Relaxed point defects in ZnMg3O4 (P4/mmm)

Each is one defect in a periodic cell, named by the atoms that it adds and removes. Nearby atoms may have rearranged, and its site needn't be the most stable one. Unless it was free, the lattice is the bulk crystal's, which may come from another functional.

Cr in place of one Mg atom (CrMg35O48Zn12, atomic moments summing to 3.5 μB), loosely relaxed in r2SCAN:
96
Lattice="-5.973 0 8.439 -2.9865 5.973 -8.439 -2.9865 -5.973 -8.439" pbc="T T T"
O -5.971 -0.002 -14.912
O -4.48 -1.489 -12.661
Cr -5.97 0 -12.665
O -8.952 0 -10.58
Mg -7.455 -1.486 -10.533
Mg -4.485 -1.485 -10.529
Mg -7.454 1.484 -10.532
Mg -4.485 1.483 -10.529
O -5.97 -0.001 -10.417
O -4.501 -4.466 -8.466
O -4.5 4.464 -8.466
Zn -5.974 -2.983 -8.439
O -7.477 -1.511 -8.421
O -4.455 -1.511 -8.42
Zn -8.957 -0.002 -8.446
Zn -5.965 -0.002 -8.392
O -7.477 1.508 -8.422
O -4.456 1.507 -8.42
Zn -5.974 2.98 -8.439
Mg -4.469 -4.491 -6.358
Mg -10.46 -1.486 -6.357
Mg -10.459 1.483 -6.356
Mg -4.47 4.488 -6.358
O -8.963 -2.988 -6.296
O -5.968 -2.993 -6.299
O -2.981 -2.995 -6.303
Mg -7.472 -1.5 -6.327
Mg -4.471 -1.502 -6.327
O -8.962 -0.002 -6.308
O -5.971 -0.001 -6.302
O -2.98 -0.001 -6.299
Mg -7.473 1.497 -6.327
Mg -4.471 1.499 -6.327
O -8.962 2.986 -6.296
O -5.969 2.989 -6.299
O -2.981 2.992 -6.303
O -7.457 -4.484 -4.222
O -4.475 -4.486 -4.227
Mg -8.951 -2.995 -4.223
Mg -5.977 -2.98 -4.225
Mg -2.983 -2.993 -4.223
O -7.471 -1.491 -4.224
O -4.476 -1.5 -4.226
Mg -8.958 0 -4.222
Mg -5.97 -0.003 -4.222
Mg -2.984 -0.001 -4.223
O -10.453 1.486 -4.223
O -7.468 1.489 -4.224
O -4.478 1.496 -4.226
Mg -8.951 2.99 -4.224
Mg -5.976 2.98 -4.225
Mg -2.984 2.989 -4.222
O -7.459 4.482 -4.223
O -4.473 4.485 -4.227
Mg -5.969 5.971 -4.227
O -5.965 -2.988 -2.152
O -5.965 2.984 -2.151
Mg -7.456 -4.475 -2.12
O -8.96 -2.983 -2.149
O -2.988 -2.994 -2.144
Mg -7.466 -1.494 -2.114
Mg -4.479 -1.497 -2.116
Mg -1.497 -1.502 -2.12
O -8.959 -0.002 -2.136
O -5.973 -0.001 -2.144
O -2.988 -0.001 -2.147
Mg -7.467 1.491 -2.114
Mg -4.478 1.494 -2.115
Mg -1.497 1.5 -2.12
O -8.959 2.981 -2.149
O -2.988 2.992 -2.143
Mg -7.455 4.473 -2.121
O -7.451 -4.465 -0.027
Zn -8.956 -2.995 -0.008
Zn -5.971 -2.984 -0.005
O -7.461 -1.493 -0.004
O -4.483 -1.492 -0.004
Zn -8.957 -0.002 0.005
Zn -5.972 -0.001 -0.006
Zn -2.987 -0.002 -0.01
O -7.461 1.49 -0.004
O -4.483 1.49 -0.004
Zn -8.956 2.991 -0.008
Zn -5.971 2.981 -0.005
O -7.451 4.462 -0.027
Mg -7.462 -1.497 2.107
Mg -4.476 -1.494 2.106
O -5.969 -0.002 2.134
O -2.982 0 2.127
Mg -7.462 1.495 2.108
Mg -4.477 1.491 2.106
O -7.463 -1.498 4.217
Mg -5.971 0 4.212
O -7.464 1.497 4.218
O -5.97 -0.001 6.29
Zn -5.976 -0.002 8.379

Cr in place of one Mg atom (CrMg35O48Zn12, charge +3, atomic moments summing to 0.9 μB), relaxed in r2SCAN:
96
Lattice="-5.973 0 8.439 -2.9865 5.973 -8.439 -2.9865 -5.973 -8.439" pbc="T T T"
O -5.968 -0.004 -14.586
O -4.595 -1.379 -12.67
Cr -5.967 -0.001 -12.67
O -4.544 1.425 -12.67
O -5.972 -0.003 -10.754
O -5.964 -2.972 -10.582
O -8.936 0 -10.586
O -5.969 2.969 -10.58
Mg -7.479 -1.514 -10.549
Mg -4.461 -1.512 -10.532
Mg -7.476 1.507 -10.531
Mg -4.461 1.508 -10.549
O -7.446 -1.474 -8.455
O -4.507 -1.481 -8.455
Zn -8.956 -0.002 -8.451
O -7.444 1.468 -8.454
O -4.505 1.47 -8.458
O -4.447 -4.497 -8.446
Zn -5.972 -2.995 -8.448
Zn -5.972 -0.004 -8.351
Zn -5.971 2.989 -8.445
O -4.448 4.495 -8.443
Mg -4.49 -4.466 -6.369
Mg -10.435 -1.512 -6.369
Mg -10.433 1.508 -6.351
Mg -4.492 4.459 -6.352
O -8.963 -2.974 -6.312
O -5.959 -2.998 -6.304
O -2.988 -3.005 -6.319
Mg -7.47 -1.495 -6.325
Mg -4.474 -1.498 -6.32
O -8.974 -0.005 -6.316
O -5.977 -0.004 -6.292
O -2.987 -0.003 -6.325
Mg -7.468 1.493 -6.325
Mg -4.474 1.489 -6.323
O -8.96 2.974 -6.32
O -5.962 2.986 -6.314
O -2.983 3 -6.32
O -4.358 -4.599 -4.23
O -7.431 -4.482 -4.238
Mg -8.919 -3.032 -4.233
Mg -2.971 -2.957 -4.231
Mg -6.006 -2.946 -4.229
O -7.494 -1.497 -4.225
O -4.483 -1.518 -4.224
Mg -8.929 0.011 -4.227
Mg -5.971 -0.001 -4.218
Mg -2.983 -0.002 -4.231
O -7.481 1.494 -4.225
O -4.484 1.501 -4.225
Mg -2.995 2.95 -4.231
Mg -8.932 3.011 -4.232
Mg -5.992 2.958 -4.229
O -7.444 4.474 -4.238
O -4.406 4.544 -4.231
O -8.966 -2.981 -2.157
Mg -7.455 -4.483 -2.138
O -5.962 -3.004 -2.149
Mg -7.469 -1.491 -2.122
Mg -4.477 -1.493 -2.125
Mg -1.491 -1.494 -2.138
O -8.979 -0.005 -2.139
O -5.977 -0.004 -2.131
O -2.979 -0.003 -2.137
Mg -7.466 1.49 -2.122
Mg -4.478 1.486 -2.124
Mg -1.492 1.492 -2.141
O -8.964 2.981 -2.146
O -5.966 2.994 -2.141
Mg -7.459 4.475 -2.137
O -7.479 -4.503 -0.007
Zn -8.956 -2.984 -0.013
Zn -5.971 -2.985 -0.01
O -7.47 -1.505 -0.014
O -4.472 -1.506 -0.012
Zn -8.954 -0.002 -0.002
Zn -5.97 -0.001 -0.013
Zn -2.986 -0.006 -0.019
O -7.468 1.501 -0.012
O -4.469 1.501 -0.01
Zn -8.958 2.976 -0.015
Zn -5.97 2.981 -0.014
O -7.481 4.499 -0.008
Mg -7.461 -1.491 2.101
Mg -4.474 -1.496 2.099
O -5.962 -0.001 2.107
O -2.96 -0.001 2.115
Mg -7.462 1.488 2.102
Mg -4.471 1.486 2.098
O -7.456 -1.507 4.202
Mg -5.968 -0.005 4.194
Mg -3.009 -0.016 4.203
O -7.455 1.513 4.2
O -5.961 -0.001 6.268
Zn -5.968 -0.002 8.33

Cr in place of one Mg atom (CrMg35O48Zn12, charge +4, atomic moments summing to 1.8 μB), loosely relaxed in r2SCAN:
96
Lattice="-5.973 0 8.439 -2.9865 5.973 -8.439 -2.9865 -5.973 -8.439" pbc="T T T"
O -5.862 0.11 -14.728
Mg -5.999 -0.028 -12.631
O -5.963 -2.983 -10.551
Mg -7.463 -1.501 -10.561
Mg -4.483 -1.493 -10.564
O -8.973 0.018 -10.567
O -5.967 0.014 -10.563
Mg -7.469 1.492 -10.568
O -5.966 2.973 -10.56
Mg -4.484 1.492 -10.486
Zn -3.012 -2.958 -8.503
Zn -8.934 -0.026 -8.497
O -4.401 -4.479 -8.43
Zn -5.97 -2.985 -8.45
O -7.473 -1.477 -8.426
O -4.466 -1.499 -8.426
Zn -5.977 -0.005 -8.437
Zn -2.994 0.001 -8.436
O -7.533 1.494 -8.426
O -4.5 1.498 -8.421
Zn -5.981 2.986 -8.437
Zn -2.991 2.983 -8.435
O -4.47 4.491 -8.424
Mg -4.488 -4.477 -6.323
O -2.873 -3.096 -6.288
O -8.956 -2.962 -6.343
O -5.936 -2.987 -6.336
Mg -10.451 -1.508 -6.318
Mg -7.43 -1.527 -6.327
Mg -4.513 -1.454 -6.326
O -6.004 0.004 -6.322
O -2.99 -0.022 -6.331
O -9.068 0.111 -6.284
Cr -10.449 1.493 -6.302
Mg -7.451 1.493 -6.312
Mg -4.488 1.492 -6.32
O -9.065 2.88 -6.286
O -6.004 2.984 -6.325
O -2.99 3.01 -6.336
Mg -4.513 4.442 -6.323
O -10.452 1.496 -4.378
O -7.459 -4.481 -4.269
O -4.461 -4.479 -4.229
Mg -8.961 -2.987 -4.239
Mg -5.968 -2.984 -4.234
Mg -3.012 -2.957 -4.192
O -10.45 -1.477 -4.226
O -7.469 -1.489 -4.243
O -4.474 -1.496 -4.235
Mg -8.93 -0.027 -4.188
Mg -5.974 0.004 -4.216
Mg -2.985 0.007 -4.223
O -7.484 1.494 -4.214
O -4.483 1.493 -4.225
Mg -8.93 3.014 -4.19
Mg -5.972 2.983 -4.215
Mg -2.985 2.981 -4.219
O -7.47 4.477 -4.245
O -4.475 4.484 -4.239
Mg -7.464 -4.479 -2.233
O -8.937 -3.002 -2.132
O -5.987 -3.004 -2.127
Mg -7.464 -1.499 -2.133
Mg -4.478 -1.487 -2.123
Mg -1.496 -1.49 -2.126
O -8.972 0.009 -2.117
O -5.979 -0.009 -2.102
O -2.978 -0.001 -2.105
Mg -7.464 1.494 -2.118
Mg -4.475 1.497 -2.122
Mg -1.489 1.497 -2.139
O -8.973 2.982 -2.111
O -5.979 2.997 -2.108
Mg -7.461 4.487 -2.133
Zn -5.95 -2.963 -0.057
Zn -0.022 -0.021 -0.063
O -7.469 -1.566 0.008
O -4.483 -1.512 0.013
Zn -5.968 0.003 -0.009
Zn -2.984 0.007 -0.011
O -7.475 1.494 0.001
O -4.465 1.49 -0.003
Zn -5.964 2.985 -0.009
O -7.473 4.552 0.009
O -7.465 -4.479 0.28
Mg -7.467 -1.477 2.12
Mg -4.446 -1.461 2.112
O -5.969 -0.025 2.091
O -2.95 0.002 2.095
Mg -7.467 1.493 2.115
Mg -4.473 1.496 2.099
O -7.463 -1.508 4.216
Mg -5.975 0.002 4.2
Mg -2.98 -0.001 4.206
O -7.464 1.493 4.201
O -5.951 0.016 6.309

Cr in place of one Mg atom (CrMg77O104Zn26, charge +1, atomic moments summing to 2.7 μB), relaxed in r2SCAN:
208
Lattice="8.9595 -5.973 -8.439 5.973 8.9595 -8.439 8.9595 -5.973 8.439" pbc="T T T"
Mg 13.432 1.486 -14.787
Mg 16.434 1.486 -14.787
Mg 11.926 -0.018 -12.658
Mg 14.932 -0.021 -12.658
Mg 17.937 -0.02 -12.658
O 13.491 1.546 -12.659
O 16.373 1.545 -12.658
Mg 11.926 2.987 -12.659
O 11.945 -2.984 -10.573
O 11.953 0.006 -10.583
O 14.933 0.01 -10.58
O 17.913 0.006 -10.583
O 11.956 2.986 -10.58
O 8.962 5.975 -10.572
Mg 10.449 -1.495 -10.548
Mg 13.44 -1.494 -10.545
Mg 16.426 -1.495 -10.545
Mg 19.414 -1.498 -10.548
Mg 10.452 1.493 -10.544
Mg 13.432 1.486 -10.53
Mg 16.434 1.486 -10.53
Mg 10.452 4.479 -10.545
O 10.439 -4.492 -8.433
O 13.434 -4.477 -8.438
Zn 8.96 -2.981 -8.445
Zn 11.943 -2.986 -8.445
Zn 14.935 -2.987 -8.438
Zn 17.918 -2.988 -8.44
Zn 20.9 -2.987 -8.445
O 10.455 -1.496 -8.439
O 13.437 -1.49 -8.439
O 16.429 -1.487 -8.44
O 19.415 -1.491 -8.439
Zn 8.958 0.001 -8.439
Zn 11.95 0 -8.433
Zn 14.933 -0.006 -8.433
Zn 17.919 0.004 -8.433
O 7.467 1.493 -8.439
O 10.459 1.49 -8.44
O 13.453 1.505 -8.445
O 16.414 1.507 -8.445
Zn 8.959 2.984 -8.439
Zn 11.94 2.986 -8.433
O 7.47 4.486 -8.438
O 10.456 4.482 -8.439
Zn 8.96 5.976 -8.445
O 7.454 7.48 -8.433
O 11.936 -5.973 -6.298
O 14.929 -5.973 -6.303
O 17.921 -5.973 -6.304
Mg 7.459 -4.472 -6.348
Mg 10.461 -4.472 -6.348
Mg 13.441 -4.48 -6.333
Mg 16.426 -4.48 -6.33
Mg 19.411 -4.48 -6.333
O 8.96 -2.997 -6.298
O 11.94 -2.993 -6.295
O 14.932 -2.986 -6.305
O 17.924 -2.986 -6.303
O 20.916 -2.987 -6.298
Mg 7.467 -1.492 -6.333
Mg 10.453 -1.492 -6.333
Mg 13.444 -1.492 -6.33
Mg 16.427 -1.494 -6.33
Mg 19.412 -1.494 -6.333
O 5.973 -0.001 -6.304
O 8.96 -0.004 -6.303
O 11.948 -0.002 -6.305
O 14.936 0.002 -6.305
O 17.921 0.002 -6.305
Mg 7.467 1.493 -6.33
Mg 10.453 1.492 -6.33
Mg 13.44 1.49 -6.323
Mg 16.429 1.493 -6.323
O 5.973 2.991 -6.303
O 8.96 2.988 -6.304
O 11.949 2.983 -6.305
Mg 7.467 4.478 -6.333
Mg 10.455 4.475 -6.33
O 5.973 5.983 -6.298
O 8.954 5.979 -6.295
O 8.96 -5.973 -6.232
O 13.426 -7.47 -4.22
O 16.421 -7.469 -4.219
O 19.41 -7.466 -4.219
Cr 8.959 -5.972 -4.22
Mg 11.967 -5.974 -4.219
Mg 14.936 -5.974 -4.219
Mg 17.914 -5.975 -4.219
O 7.519 -4.53 -4.22
O 10.402 -4.532 -4.219
O 13.427 -4.479 -4.219
O 16.426 -4.48 -4.219
O 19.425 -4.481 -4.219
Mg 5.955 -2.966 -4.219
Mg 8.961 -2.966 -4.22
Mg 11.967 -2.968 -4.219
Mg 14.938 -2.984 -4.22
Mg 17.917 -2.986 -4.22
O 4.48 -1.491 -4.22
O 7.465 -1.505 -4.219
O 10.457 -1.507 -4.219
O 13.442 -1.493 -4.22
O 16.431 -1.491 -4.22
O 19.426 -1.49 -4.219
Mg 5.971 0.005 -4.219
Mg 8.961 0.003 -4.219
Mg 11.95 0.002 -4.22
Mg 14.933 0.001 -4.219
Mg 17.917 0.003 -4.219
O 4.478 1.498 -4.219
O 7.467 1.493 -4.219
O 10.455 1.488 -4.219
O 13.438 1.493 -4.219
O 16.426 1.492 -4.22
Mg 5.972 2.984 -4.22
Mg 8.962 2.981 -4.22
Mg 11.946 2.987 -4.22
O 4.477 4.493 -4.22
O 7.468 4.492 -4.219
O 10.452 4.478 -4.219
O 8.96 -5.973 -2.207
O 14.931 -8.961 -2.134
O 17.916 -8.962 -2.134
Mg 13.44 -7.466 -2.106
Mg 16.425 -7.466 -2.109
O 11.936 -5.973 -2.141
O 14.929 -5.973 -2.136
O 17.921 -5.973 -2.134
Mg 7.459 -4.472 -2.091
Mg 10.46 -4.472 -2.091
Mg 13.441 -4.48 -2.106
Mg 16.426 -4.48 -2.109
O 5.98 -2.993 -2.144
O 8.96 -2.996 -2.141
O 11.94 -2.993 -2.144
O 14.932 -2.987 -2.135
O 17.924 -2.986 -2.136
Mg 4.478 -1.489 -2.109
Mg 7.466 -1.492 -2.105
Mg 10.453 -1.492 -2.106
Mg 13.444 -1.492 -2.109
Mg 16.427 -1.494 -2.109
O 2.984 0.004 -2.134
O 5.973 -0.001 -2.134
O 8.96 -0.004 -2.136
O 11.948 -0.002 -2.134
O 14.936 0.002 -2.134
Mg 4.481 1.495 -2.109
Mg 7.467 1.493 -2.109
Mg 10.452 1.492 -2.109
Mg 13.44 1.49 -2.116
Mg 16.429 1.494 -2.116
O 5.973 2.991 -2.136
O 8.96 2.988 -2.135
O 11.949 2.983 -2.135
O 16.438 -10.467 0.006
Zn 14.933 -8.963 -0.006
O 13.437 -7.468 0
O 16.423 -7.472 0.001
Zn 11.952 -5.973 0.006
Zn 14.934 -5.971 0.001
O 7.479 -4.494 -0.006
O 10.439 -4.492 -0.006
O 13.434 -4.477 -0.001
Zn 5.973 -2.99 0.006
Zn 8.96 -2.981 0.006
Zn 11.943 -2.986 0.006
Zn 14.935 -2.988 -0.001
O 4.477 -1.496 0
O 7.464 -1.499 -0.001
O 10.455 -1.496 0
O 13.437 -1.49 0
Zn 2.993 0 -0.006
Zn 5.974 0.002 -0.001
Zn 8.958 0.001 0.001
Zn 11.95 0 -0.006
Zn 14.933 -0.006 -0.006
O 7.467 1.493 0
O 10.459 1.49 0.001
O 13.453 1.505 0.006
Zn 8.96 -5.973 0.054
O 14.939 -8.966 2.144
Mg 13.438 -7.462 2.109
O 8.96 -5.973 2.147
O 11.944 -5.969 2.135
Mg 7.464 -4.48 2.116
Mg 10.453 -4.477 2.116
Mg 13.44 -4.478 2.109
O 5.971 -2.988 2.134
O 8.956 -2.989 2.134
O 11.945 -2.984 2.134
Mg 4.481 -1.493 2.106
Mg 7.465 -1.493 2.109
Mg 10.449 -1.495 2.109
Mg 13.44 -1.494 2.106
O 11.953 0.006 2.144
Mg 8.96 -5.973 4.22
Mg 11.946 -5.973 4.22
O 7.467 -4.479 4.22
O 10.454 -4.479 4.22
Mg 5.975 -2.99 4.22
Mg 8.96 -2.987 4.22
Mg 11.943 -2.988 4.22
O 8.96 -5.973 6.292
Mg 7.463 -4.48 6.323
Mg 10.453 -4.477 6.323
Zn 8.96 -5.973 8.385
